Relaxed structures: Ba4InGa5Si2

In Ba4InGa5Si2, every Ba atom was replaced by Ca or Sr. Each began in the structure of Ba4InGa5Si2, and the atoms and the lattice relaxed within its symmetry.

Ba4InGa5Si2 (Imm2), relaxed in GAM (VASP):
{"group": "Imm2", "cell": {"a": 4.454, "b": 21.346, "c": 7.752}, "sites": [["Ba", "4d", 0, 0.1283, 0.0024], ["Ba", "4d", 0, 0.3722, 0.9958], ["Ga", "2a", 0, 0, 0.3182], ["Ga", "2b", 0, 0.5, 0.3526], ["Ga", "2b", 0, 0.5, 0.673], ["Ga", "4d", 0, 0.2475, 0.6663], ["In", "2a", 0, 0, 0.6623], ["Si", "4d", 0, 0.2498, 0.3324]]}

Ba4InGa5Si2 (Imm2), relaxed in r2SCAN+D3(BJ)-ATM (our DFT code):
{"group": "Imm2", "cell": {"a": 4.363, "b": 20.563, "c": 7.61}, "sites": [["Ba", "4d", 0, 0.1287, 0.9965], ["Ba", "4d", 0, 0.3739, 0.0064], ["Ga", "2a", 0, 0, 0.6811], ["Ga", "2b", 0, 0.5, 0.3302], ["Ga", "2b", 0, 0.5, 0.6491], ["Ga", "4d", 0, 0.24, 0.333], ["In", "2a", 0, 0, 0.3346], ["Si", "4d", 0, 0.247, 0.6666]]}

Ba4InGa5Si2 (Imm2), relaxed in HSE12s (our DFT code):
{"group": "Imm2", "cell": {"a": 4.395, "b": 20.697, "c": 7.677}, "sites": [["Ba", "4d", 0, 0.1294, 0.9967], ["Ba", "4d", 0, 0.3739, 0.0067], ["Ga", "2a", 0, 0, 0.6807], ["Ga", "2b", 0, 0.5, 0.3303], ["Ga", "2b", 0, 0.5, 0.6495], ["Ga", "4d", 0, 0.2382, 0.3328], ["In", "2a", 0, 0, 0.3343], ["Si", "4d", 0, 0.246, 0.6664]]}

Ba4InGa5Si2 (Imm2), relaxed in optB88-vdW (SIESTA):
{"group": "Imm2", "cell": {"a": 4.458, "b": 20.346, "c": 7.801}, "sites": [["Ba", "4d", 0, 0.1296, 0.0042], ["Ba", "4d", 0, 0.3747, 0.9918], ["Ga", "2a", 0, 0, 0.3192], ["Ga", "2b", 0, 0.5, 0.3507], ["Ga", "2b", 0, 0.5, 0.6685], ["Ga", "4d", 0, 0.2347, 0.6676], ["In", "2a", 0, 0, 0.6669], ["Si", "4d", 0, 0.2448, 0.3337]]}

Ca4InGa5Si2 (Imm2), relaxed in PBEsol (our DFT code):
{"group": "Imm2", "cell": {"a": 4.221, "b": 17.431, "c": 7.332}, "sites": [["Ca", "4d", 0, 0.1274, 0.0069], ["Ca", "4d", 0, 0.3755, 0.9901], ["Ga", "2a", 0, 0, 0.32], ["Ga", "2b", 0, 0.5, 0.3499], ["Ga", "2b", 0, 0.5, 0.67], ["Ga", "4d", 0, 0.2368, 0.6675], ["In", "2a", 0, 0, 0.6655], ["Si", "4d", 0, 0.2463, 0.3329]]}

Ca4InGa5Si2 (Imm2), relaxed in r2SCAN+D3(BJ)-ATM (our DFT code):
{"group": "Imm2", "cell": {"a": 4.209, "b": 17.702, "c": 7.325}, "sites": [["Ca", "4d", 0, 0.1265, 0.0059], ["Ca", "4d", 0, 0.376, 0.9912], ["Ga", "2a", 0, 0, 0.3201], ["Ga", "2b", 0, 0.5, 0.3503], ["Ga", "2b", 0, 0.5, 0.6699], ["Ga", "4d", 0, 0.2383, 0.667], ["In", "2a", 0, 0, 0.6654], ["Si", "4d", 0, 0.2464, 0.3331]]}

Ca4InGa5Si2 (Imm2), relaxed in HSE12s (our DFT code):
{"group": "Imm2", "cell": {"a": 4.241, "b": 17.972, "c": 7.428}, "sites": [["Ca", "4d", 0, 0.1261, 0.0066], ["Ca", "4d", 0, 0.377, 0.9898], ["Ga", "2a", 0, 0, 0.3216], ["Ga", "2b", 0, 0.5, 0.3501], ["Ga", "2b", 0, 0.5, 0.6685], ["Ga", "4d", 0, 0.2367, 0.6673], ["In", "2a", 0, 0, 0.6649], ["Si", "4d", 0, 0.2457, 0.3338]]}

Ca4InGa5Si2 (Imm2), relaxed in HSE06 (our DFT code):
{"group": "Imm2", "cell": {"a": 4.229, "b": 17.926, "c": 7.437}, "sites": [["Ca", "4d", 0, 0.1262, 0.0071], ["Ca", "4d", 0, 0.3775, 0.9885], ["Ga", "2a", 0, 0, 0.3217], ["Ga", "2b", 0, 0.5, 0.3507], ["Ga", "2b", 0, 0.5, 0.668], ["Ga", "4d", 0, 0.234, 0.6674], ["In", "2a", 0, 0, 0.665], ["Si", "4d", 0, 0.2449, 0.3342]]}

Sr4InGa5Si2 (Imm2), relaxed in PBEsol (our DFT code):
{"group": "Imm2", "cell": {"a": 4.296, "b": 18.756, "c": 7.442}, "sites": [["Ga", "2a", 0, 0, 0.3196], ["Ga", "2b", 0, 0.5, 0.3492], ["Ga", "2b", 0, 0.5, 0.6704], ["Ga", "4d", 0, 0.2416, 0.6671], ["In", "2a", 0, 0, 0.6654], ["Si", "4d", 0, 0.2473, 0.3325], ["Sr", "4d", 0, 0.1275, 0.0039], ["Sr", "4d", 0, 0.3744, 0.9942]]}

Sr4InGa5Si2 (Imm2), relaxed in GAM (VASP):
{"group": "Imm2", "cell": {"a": 4.388, "b": 19.452, "c": 7.622}, "sites": [["Ga", "2a", 0, 0, 0.3186], ["Ga", "2b", 0, 0.5, 0.3511], ["Ga", "2b", 0, 0.5, 0.6722], ["Ga", "4d", 0, 0.2456, 0.6667], ["In", "2a", 0, 0, 0.6631], ["Si", "4d", 0, 0.2494, 0.3325], ["Sr", "4d", 0, 0.1281, 0.0038], ["Sr", "4d", 0, 0.3728, 0.9945]]}

Sr4InGa5Si2 (Imm2), relaxed in r2SCAN+D3(BJ)-ATM (our DFT code):
{"group": "Imm2", "cell": {"a": 4.29, "b": 19.011, "c": 7.459}, "sites": [["Ga", "2a", 0, 0, 0.3197], ["Ga", "2b", 0, 0.5, 0.3498], ["Ga", "2b", 0, 0.5, 0.6697], ["Ga", "4d", 0, 0.2398, 0.667], ["In", "2a", 0, 0, 0.6656], ["Si", "4d", 0, 0.2463, 0.333], ["Sr", "4d", 0, 0.1273, 0.0036], ["Sr", "4d", 0, 0.3751, 0.9941]]}

Sr4InGa5Si2 (Imm2), relaxed in HSE12s (our DFT code):
{"group": "Imm2", "cell": {"a": 4.318, "b": 19.224, "c": 7.536}, "sites": [["Ga", "2a", 0, 0, 0.3205], ["Ga", "2b", 0, 0.5, 0.3496], ["Ga", "2b", 0, 0.5, 0.6691], ["Ga", "4d", 0, 0.2377, 0.6671], ["In", "2a", 0, 0, 0.6656], ["Si", "4d", 0, 0.2453, 0.3334], ["Sr", "4d", 0, 0.1276, 0.0039], ["Sr", "4d", 0, 0.3755, 0.9933]]}

Sr4InGa5Si2 (Imm2), relaxed in HSE06 (our DFT code):
{"group": "Imm2", "cell": {"a": 4.312, "b": 19.194, "c": 7.542}, "sites": [["Ga", "2a", 0, 0, 0.3206], ["Ga", "2b", 0, 0.5, 0.35], ["Ga", "2b", 0, 0.5, 0.6688], ["Ga", "4d", 0, 0.2365, 0.6671], ["In", "2a", 0, 0, 0.6656], ["Si", "4d", 0, 0.2449, 0.3335], ["Sr", "4d", 0, 0.1276, 0.004], ["Sr", "4d", 0, 0.3758, 0.9929]]}

Sr4InGa5Si2 (Imm2), relaxed in optB88-vdW (SIESTA):
{"group": "Imm2", "cell": {"a": 4.37, "b": 18.922, "c": 7.634}, "sites": [["Ga", "2a", 0, 0, 0.6799], ["Ga", "2b", 0, 0.5, 0.3315], ["Ga", "2b", 0, 0.5, 0.65], ["Ga", "4d", 0, 0.2336, 0.3324], ["In", "2a", 0, 0, 0.3339], ["Si", "4d", 0, 0.2441, 0.6666], ["Sr", "4d", 0, 0.1285, 0.9947], ["Sr", "4d", 0, 0.3758, 0.0086]]}

Sr4InGa5Si2 (Imm2), held on the lattice of Ba4InGa5Si2, relaxed in r2SCAN (our DFT code):
{"group": "Imm2", "cell": {"a": 4.38, "b": 20.677, "c": 7.645}, "sites": [["Ga", "2a", 0, 0, 0.3198], ["Ga", "2b", 0, 0.5, 0.3518], ["Ga", "2b", 0, 0.5, 0.6706], ["Ga", "4d", 0, 0.2368, 0.6668], ["In", "2a", 0, 0, 0.6659], ["Si", "4d", 0, 0.2436, 0.3324], ["Sr", "4d", 0, 0.1284, 0.0016], ["Sr", "4d", 0, 0.3748, 0.9952]]}

Sr4InGa5Si2 (Imm2), held on the lattice of Ba4InGa5Si2, relaxed in PBEsol (our DFT code):
{"group": "Imm2", "cell": {"a": 4.351, "b": 20.214, "c": 7.587}, "sites": [["Ga", "2a", 0, 0, 0.3194], ["Ga", "2b", 0, 0.5, 0.3518], ["Ga", "2b", 0, 0.5, 0.6714], ["Ga", "4d", 0, 0.2384, 0.6668], ["In", "2a", 0, 0, 0.665], ["Si", "4d", 0, 0.2446, 0.3325], ["Sr", "4d", 0, 0.1288, 0.0024], ["Sr", "4d", 0, 0.3742, 0.9946]]}

Sr4InGa5Si2 (Imm2), held on the lattice of Ba4InGa5Si2, relaxed in r2SCAN+D3(BJ)-ATM (our DFT code):
{"group": "Imm2", "cell": {"a": 4.363, "b": 20.564, "c": 7.61}, "sites": [["Ga", "2a", 0, 0, 0.3196], ["Ga", "2b", 0, 0.5, 0.3517], ["Ga", "2b", 0, 0.5, 0.6706], ["Ga", "4d", 0, 0.237, 0.6668], ["In", "2a", 0, 0, 0.6657], ["Si", "4d", 0, 0.2437, 0.3325], ["Sr", "4d", 0, 0.1283, 0.0018], ["Sr", "4d", 0, 0.3749, 0.9951]]}

Sr4InGa5Si2 (Imm2), held on the lattice of Ba4InGa5Si2, relaxed in HSE12s (our DFT code):
{"group": "Imm2", "cell": {"a": 4.394, "b": 20.701, "c": 7.679}, "sites": [["Ga", "2a", 0, 0, 0.3205], ["Ga", "2b", 0, 0.5, 0.351], ["Ga", "2b", 0, 0.5, 0.6703], ["Ga", "4d", 0, 0.2366, 0.6669], ["In", "2a", 0, 0, 0.6657], ["Si", "4d", 0, 0.2435, 0.3326], ["Sr", "4d", 0, 0.1284, 0.0021], ["Sr", "4d", 0, 0.3752, 0.9947]]}

Sr4InGa5Si2 (Imm2), held on the lattice of Ba4InGa5Si2, relaxed in HSE06 (our DFT code):
{"group": "Imm2", "cell": {"a": 4.39, "b": 20.658, "c": 7.681}, "sites": [["Ga", "2a", 0, 0, 0.3206], ["Ga", "2b", 0, 0.5, 0.3513], ["Ga", "2b", 0, 0.5, 0.6701], ["Ga", "4d", 0, 0.2356, 0.667], ["In", "2a", 0, 0, 0.6659], ["Si", "4d", 0, 0.2431, 0.3326], ["Sr", "4d", 0, 0.1287, 0.0021], ["Sr", "4d", 0, 0.3752, 0.9945]]}
